Relaxed structures: Pm-3n Mo3Ga(100) on Fm-3m Cu(100)

1 cell of Mo3Ga(100) on 4 of Cu(100), with [001] along [011]; the film is strained by +2.3% and +2.3% in the plane and −0.9% along its normal. The learned potential PET-MAD placed the film on the substrate, for up to three pairs of terminations. DFT then relaxed up to 6 Å on each side of the interface, with the rest of the substrate held and the rest of the film rigid, and the same atoms of each slab alone.

The interface (28 Cu, 5 Ga and 15 Mo atoms), relaxed in r2SCAN+rVV10:
48
Lattice="5.0479 0 0 0 5.0479 0 0 0 38.4" pbc="T T F"
Cu 0 2.523 7.576
Cu 2.524 2.523 7.576
Cu 0 5.047 7.576
Cu 2.524 5.047 7.576
Cu 1.261 1.261 9.294
Cu 3.785 1.261 9.294
Cu 1.261 3.784 9.294
Cu 3.785 3.784 9.294
Cu 0.001 0.001 11.072
Cu 2.525 0.001 11.072
Cu 0.001 2.525 11.072
Cu 2.525 2.525 11.072
Cu 1.262 1.262 12.826
Cu 3.786 1.262 12.826
Cu 1.262 3.786 12.826
Cu 3.786 3.786 12.826
Cu 0.001 2.532 14.605
Cu 2.525 2.53 14.585
Cu 0.001 5.041 14.604
Cu 2.525 5.043 14.584
Cu 1.282 1.262 16.358
Cu 3.769 1.262 16.358
Cu 1.29 3.787 16.384
Cu 3.76 3.787 16.384
Cu 0.002 2.537 18.086
Cu 0.002 5.034 18.086
Cu 2.526 0.041 18.24
Cu 2.526 2.491 18.236
Ga 0.005 1.264 20.151
Mo 1.242 3.785 20.188
Mo 3.812 3.785 20.187
Mo 2.529 1.263 21.138
Mo 0.005 2.53 22.518
Ga 2.529 3.794 22.537
Mo 0.005 5.039 22.517
Mo 2.529 1.269 23.634
Ga 0.006 1.264 24.924
Mo 1.262 3.788 24.924
Mo 3.794 3.789 24.924
Mo 2.529 1.272 26.125
Mo 0.005 2.531 27.34
Ga 2.53 3.783 27.325
Mo 0.005 5.035 27.359
Mo 2.531 1.254 28.648
Mo 1.264 3.799 29.696
Mo 3.799 3.797 29.693
Ga 0.005 1.253 29.845
Mo 2.536 0.691 30.911

The strained slab of Pm-3n Mo3Ga(100) alone (5 Ga and 15 Mo atoms), relaxed in r2SCAN+rVV10:
20
Lattice="5.0479 0 0 0 5.0479 0 0 0 24" pbc="T T F"
Ga 0.009 1.26 6.526
Mo 1.199 3.783 6.811
Mo 3.865 3.782 6.811
Mo 2.533 1.217 7.678
Mo 0.009 0.003 9.052
Mo 0.008 2.518 9.055
Ga 2.532 3.798 9.093
Mo 2.533 1.285 10.219
Ga 0.009 1.262 11.474
Mo 1.266 3.785 11.473
Mo 3.798 3.786 11.474
Mo 2.533 1.269 12.675
Mo 0.009 2.529 13.89
Ga 2.534 3.78 13.874
Mo 0.009 5.032 13.908
Mo 2.534 1.251 15.198
Mo 1.268 3.796 16.245
Mo 3.803 3.794 16.243
Ga 0.009 1.251 16.394
Mo 2.54 0.688 17.461

The interface (28 Cu, 5 Ga and 15 Mo atoms), relaxed in r2SCAN+rVV10:
48
Lattice="5.0479 0 0 0 5.0479 0 0 0 36" pbc="T T F"
Cu 0 2.523 6.54
Cu 2.524 2.523 6.54
Cu 0 5.047 6.54
Cu 2.524 5.047 6.54
Cu 1.261 1.261 8.258
Cu 3.785 1.261 8.258
Cu 1.261 3.784 8.258
Cu 3.785 3.784 8.258
Cu 0.001 0.001 10.035
Cu 2.525 0.001 10.035
Cu 0.001 2.525 10.035
Cu 2.525 2.525 10.035
Cu 1.262 1.262 11.789
Cu 3.786 1.262 11.789
Cu 1.262 3.786 11.789
Cu 3.786 3.786 11.789
Cu 2.542 0.001 13.536
Cu 5.03 0.001 13.537
Cu 2.533 2.507 13.584
Cu 5.04 2.507 13.584
Cu 1.262 1.175 15.316
Cu 1.263 3.845 15.265
Cu 3.786 1.183 15.432
Cu 3.786 3.814 15.352
Cu 0.11 2.549 16.915
Cu 2.413 2.546 16.919
Cu 0.025 4.943 17.395
Cu 2.506 4.94 17.396
Mo 3.789 1.914 18.752
Mo 1.266 0.788 19.702
Mo 1.266 3.256 19.652
Ga 3.79 4.483 19.665
Mo 3.79 2.009 21.026
Ga 1.266 2.028 22.154
Mo 0.008 4.544 22.153
Mo 2.524 4.544 22.153
Mo 3.79 2.021 23.424
Mo 1.267 0.753 24.602
Mo 1.265 3.287 24.6
Ga 3.789 4.543 24.6
Mo 3.791 2.021 25.846
Ga 1.268 2.021 26.938
Mo 2.535 4.544 27.038
Mo 5.046 4.545 27.035
Mo 3.793 2.021 28.353
Mo 1.276 0.732 29.187
Mo 1.271 3.311 29.185
Ga 3.796 4.545 29.529

The strained slab of Pm-3n Mo3Ga(100) alone (5 Ga and 15 Mo atoms), relaxed in r2SCAN+rVV10:
20
Lattice="5.0479 0 0 0 5.0479 0 0 0 24" pbc="T T F"
Mo 3.389 1.78 6.589
Ga 3.831 4.304 7.515
Mo 1.284 0.505 7.742
Mo 1.284 3.054 7.742
Mo 3.762 1.78 8.853
Ga 1.255 1.779 10.115
Mo 2.516 4.304 10.07
Mo 5.038 4.304 10.08
Mo 3.78 1.78 11.33
Mo 1.269 0.513 12.522
Mo 1.268 3.047 12.52
Ga 3.792 4.303 12.52
Mo 3.794 1.781 13.766
Ga 1.27 1.781 14.858
Mo 0.001 4.306 14.955
Mo 2.538 4.305 14.958
Mo 3.795 1.781 16.273
Mo 1.278 0.492 17.107
Mo 1.273 3.071 17.105
Ga 3.799 4.305 17.449
